Relaxed structures from a DFT study of gaseous Si(NH2); name: amidosilicon

They can include metastable forms and fragments. An ion may have rearranged or come apart. Learned potentials proposed many of the starting structures.

The neutral form of Si(NH2) (2 H, 1 N and 1 Si atoms, doublet), relaxed in ωB97X-D3(BJ):
4
pbc="F F F"
Si -0.031 -1.167 -1.041
N 0.003 0.106 0.095
H -0.792 0.397 0.647
H 0.82 0.664 0.298

The cation of Si(NH2) (2 H, 1 N and 1 Si atoms, charge +1, singlet), relaxed in ωB97X-D3(BJ):
4
pbc="F F F"
Si -0.029 -1.141 -1.012
N 0.002 0.091 0.08
H -0.799 0.403 0.628
H 0.826 0.648 0.304

The anion of Si(NH2) (2 H, 1 N and 1 Si atoms, charge -1, triplet), relaxed in ωB97X-D3(BJ):
4
pbc="F F F"
Si -0.08 -1.143 -1.115
N 0.068 -0.01 0.314
H -0.788 0.466 0.57
H 0.799 0.686 0.231
